Relaxed surfaces of MgTiTeO6 (P42nm)

Miller indices refer to the conventional cell with roughly a = 4.6 Å, c = 9.0 Å. A slab's termination, or an adsorbate's site, needn't be the most stable one. Unless it was free, the lattice is the bulk crystal's, which may come from another functional.

A (110) slab with H added as an adsorbate (1 H, 6 Mg, 36 O, 6 Te and 6 Ti atoms, net moment 1 μB), relaxed in r2SCAN+U with the first 18 atoms held:
55
Lattice="6.5524 0 0 0 9.0576 0 0 0 23.9341" pbc="T T F"
O 0.001 1.586 6.138
O 6.538 4.535 6.171
O 6.55 7.4 6.165
Ti 6.547 2.898 7.185
O 2.065 0.024 7.322
O 4.467 0.027 7.29
O 2.047 2.888 7.267
O 4.496 2.885 7.274
O 2.019 6.101 7.317
O 4.522 6.116 7.334
Mg 6.541 9.036 7.313
Te 6.544 6.023 7.363
Mg 3.276 4.511 7.471
Te 3.27 1.483 7.554
Ti 3.257 7.443 7.593
O 6.549 4.642 8.666
O 6.545 1.564 8.805
O 6.548 7.423 8.775
O 3.284 1.547 9.415
O 3.281 7.483 9.418
O 3.293 4.535 9.477
O 1.236 0.017 10.715
O 5.324 0.016 10.741
Te 0.004 1.529 10.715
O 1.337 2.937 10.698
O 5.22 2.933 10.731
Mg 0.001 4.55 10.686
Te 3.277 6.001 10.684
O 1.386 6.123 10.69
O 5.168 6.126 10.734
Ti 0.01 7.544 10.675
Mg 3.28 0.035 10.773
Ti 3.272 2.986 10.81
O 3.262 4.567 11.946
O 3.249 7.453 11.961
O 3.265 1.58 12.137
O 0.038 1.563 12.619
O 0.058 4.608 12.714
O 0.041 7.419 12.733
Ti 3.307 7.528 13.789
Mg 3.29 4.564 13.947
Mg 0.031 0.015 14
O 4.58 3.021 14.037
Te 0.022 5.973 13.99
O 4.542 8.971 13.994
Te 3.325 1.538 14.068
O 2.038 2.994 14.14
O 4.59 6.123 14.094
O 2.085 8.988 14.108
Ti 0.029 2.914 14.22
O 2.011 6.141 14.202
O 6.541 1.575 15.252
O 0.013 4.59 15.265
O 6.495 7.422 15.341
H 0.561 7.249 16.057

A (110) slab with H added as an adsorbate (1 H, 6 Mg, 36 O, 6 Te and 6 Ti atoms, net moment 1 μB), relaxed in r2SCAN+U with the first 18 atoms held:
55
Lattice="6.5524 0 0 0 9.0576 0 0 0 23.9341" pbc="T T F"
O 0.001 1.586 6.138
O 6.538 4.535 6.171
O 6.55 7.4 6.165
Ti 6.547 2.898 7.185
O 2.065 0.024 7.322
O 4.467 0.027 7.29
O 2.047 2.888 7.267
O 4.496 2.885 7.274
O 2.019 6.101 7.317
O 4.522 6.116 7.334
Mg 6.541 9.036 7.313
Te 6.544 6.023 7.363
Mg 3.276 4.511 7.471
Te 3.27 1.483 7.554
Ti 3.257 7.443 7.593
O 6.549 4.642 8.666
O 6.545 1.564 8.805
O 6.548 7.423 8.775
O 3.271 1.552 9.417
O 3.26 7.479 9.421
O 3.265 4.525 9.477
O 1.225 0.031 10.716
O 5.305 0.027 10.71
Te 6.542 1.525 10.705
O 5.218 2.938 10.747
Mg 6.541 4.56 10.725
Te 3.265 5.996 10.683
O 1.374 6.111 10.72
O 5.156 6.111 10.714
Ti 6.54 7.554 10.682
Mg 3.263 0.027 10.775
O 1.312 2.937 10.752
Ti 3.267 2.977 10.811
O 3.268 4.554 11.936
O 3.265 7.447 11.961
O 3.272 1.574 12.138
O 6.534 1.525 12.634
O 6.54 7.45 12.663
O 6.541 4.636 12.86
Ti 3.265 7.501 13.797
Mg 3.262 4.543 13.916
Te 6.542 6.104 14.031
O 2.033 8.977 14.032
Te 3.262 1.51 14.071
Ti 6.539 2.814 14.118
O 1.983 2.992 14.075
O 4.543 2.99 14.089
O 1.99 6.102 14.122
O 4.541 6.1 14.109
O 4.493 8.979 14.056
Mg 6.54 9.01 14.137
O 6.551 1.593 15.277
O 6.536 4.558 15.333
O 6.54 7.374 15.338
H 0.013 4.782 16.268

A (110) slab with H added as an adsorbate (1 H, 6 Mg, 36 O, 6 Te and 6 Ti atoms, net moment 1 μB), relaxed in r2SCAN+U with the first 18 atoms held:
55
Lattice="6.5524 0 0 0 9.0576 0 0 0 23.9341" pbc="T T F"
O 0.001 1.586 6.138
O 6.538 4.535 6.171
O 6.55 7.4 6.165
Ti 6.547 2.898 7.185
O 2.065 0.024 7.322
O 4.467 0.027 7.29
O 2.047 2.888 7.267
O 4.496 2.885 7.274
O 2.019 6.101 7.317
O 4.522 6.116 7.334
Mg 6.541 9.036 7.313
Te 6.544 6.023 7.363
Mg 3.276 4.511 7.471
Te 3.27 1.483 7.554
Ti 3.257 7.443 7.593
O 6.549 4.642 8.666
O 6.545 1.564 8.805
O 6.548 7.423 8.775
O 3.27 1.548 9.415
O 3.259 7.482 9.418
O 3.264 4.534 9.478
O 1.221 0.02 10.732
O 5.309 0.016 10.721
Te 6.54 1.531 10.716
O 1.324 2.936 10.723
O 5.205 2.937 10.713
Mg 6.542 4.553 10.687
Te 3.267 6 10.684
O 1.376 6.127 10.718
O 5.156 6.125 10.704
Ti 6.541 7.548 10.673
Mg 3.263 0.033 10.768
Ti 3.267 2.984 10.809
O 3.272 4.571 11.948
O 3.275 7.456 11.958
O 3.277 1.579 12.138
O 6.527 1.563 12.623
O 6.526 4.606 12.717
O 6.532 7.421 12.731
Ti 3.241 7.536 13.785
Mg 3.263 4.57 13.948
Mg 6.528 0.021 14.005
Te 6.537 5.975 13.989
O 2.02 8.99 14.01
Te 3.253 1.543 14.068
O 1.984 3.014 14.081
O 4.527 3.007 14.097
O 1.964 6.131 14.123
O 4.481 8.978 14.092
Ti 6.533 2.914 14.222
O 4.548 6.146 14.167
O 6.541 1.577 15.258
O 6.53 4.595 15.266
O 0.047 7.428 15.342
H 5.927 7.279 16.015

A (110) slab with H added as an adsorbate (1 H, 6 Mg, 36 O, 6 Te and 6 Ti atoms, net moment 1 μB), relaxed in r2SCAN+U with the first 18 atoms held:
55
Lattice="6.5524 0 0 0 9.0576 0 0 0 23.9341" pbc="T T F"
O 0.001 1.586 6.138
O 6.538 4.535 6.171
O 6.55 7.4 6.165
Ti 6.547 2.898 7.185
O 2.065 0.024 7.322
O 4.467 0.027 7.29
O 2.047 2.888 7.267
O 4.496 2.885 7.274
O 2.019 6.101 7.317
O 4.522 6.116 7.334
Mg 6.541 9.036 7.313
Te 6.544 6.023 7.363
Mg 3.276 4.511 7.471
Te 3.27 1.483 7.554
Ti 3.257 7.443 7.593
O 6.549 4.642 8.666
O 6.545 1.564 8.805
O 6.548 7.423 8.775
O 3.277 1.549 9.416
O 3.269 7.483 9.421
O 3.275 4.529 9.476
O 1.228 0.039 10.736
O 5.314 0.037 10.742
Te 6.547 1.537 10.709
O 1.323 2.946 10.721
O 5.217 2.944 10.731
Mg 6.548 4.565 10.696
Te 3.271 5.999 10.686
O 1.384 6.113 10.701
O 5.157 6.113 10.713
Ti 6.548 7.553 10.697
Mg 3.269 0.031 10.771
Ti 3.269 2.99 10.79
O 3.266 4.556 11.943
O 3.264 7.453 11.961
O 3.264 1.59 12.129
O 0.008 1.621 12.643
O 0.009 7.405 12.656
O 0.021 4.62 12.791
Ti 3.28 7.49 13.793
Mg 3.276 4.544 13.938
Te 3.286 1.5 14.045
Mg 0.002 9.025 14.047
O 2.05 8.992 14.041
O 4.513 8.99 14.009
O 1.993 2.983 14.142
O 4.565 2.989 14.078
Ti 6.551 3.048 14.087
Te 0.006 6.076 14.086
O 2.008 6.104 14.119
O 4.553 6.102 14.089
O 6.549 4.533 15.236
O 6.516 1.563 15.319
O 6.549 7.434 15.302
H 0.396 1.563 16.174

A (110) slab (6 Mg, 36 O, 6 Te and 6 Ti atoms), relaxed in r2SCAN+U with the first 18 atoms held:
54
Lattice="6.5524 0 0 0 9.0576 0 0 0 23.9341" pbc="T T F"
O 0.001 1.586 6.138
O 6.538 4.535 6.171
O 6.55 7.4 6.165
Ti 6.547 2.898 7.185
O 2.065 0.024 7.322
O 4.467 0.027 7.29
O 2.047 2.888 7.267
O 4.496 2.885 7.274
O 2.019 6.101 7.317
O 4.522 6.116 7.334
Mg 6.541 9.036 7.313
Te 6.544 6.023 7.363
Mg 3.276 4.511 7.471
Te 3.27 1.483 7.554
Ti 3.257 7.443 7.593
O 6.549 4.642 8.666
O 6.545 1.564 8.805
O 6.548 7.423 8.775
O 3.274 1.551 9.405
O 3.263 7.478 9.428
O 3.269 4.551 9.479
O 1.229 0.037 10.719
Mg 3.265 0.016 10.718
O 5.306 0.033 10.717
Te 6.544 1.538 10.718
O 1.329 2.95 10.719
O 5.206 2.95 10.718
Ti 3.268 3.033 10.719
Mg 6.544 4.573 10.718
Te 3.268 6.016 10.718
O 1.391 6.12 10.719
O 5.144 6.121 10.717
Ti 6.544 7.571 10.718
O 3.275 1.551 12.031
O 3.27 4.551 11.957
O 3.264 7.478 12.008
O 6.543 1.563 12.631
O 6.545 7.423 12.661
O 6.546 4.642 12.77
Ti 3.255 7.443 13.843
Te 3.269 1.484 13.882
Mg 3.274 4.512 13.966
O 2.063 0.025 14.113
O 4.465 0.027 14.149
Te 6.541 6.023 14.073
O 2.017 6.102 14.117
O 4.52 6.116 14.102
Mg 6.54 9.037 14.124
O 2.045 2.888 14.167
O 4.494 2.885 14.162
Ti 6.545 2.899 14.251
O 6.552 1.587 15.298
O 6.538 4.535 15.265
O 6.549 7.4 15.271
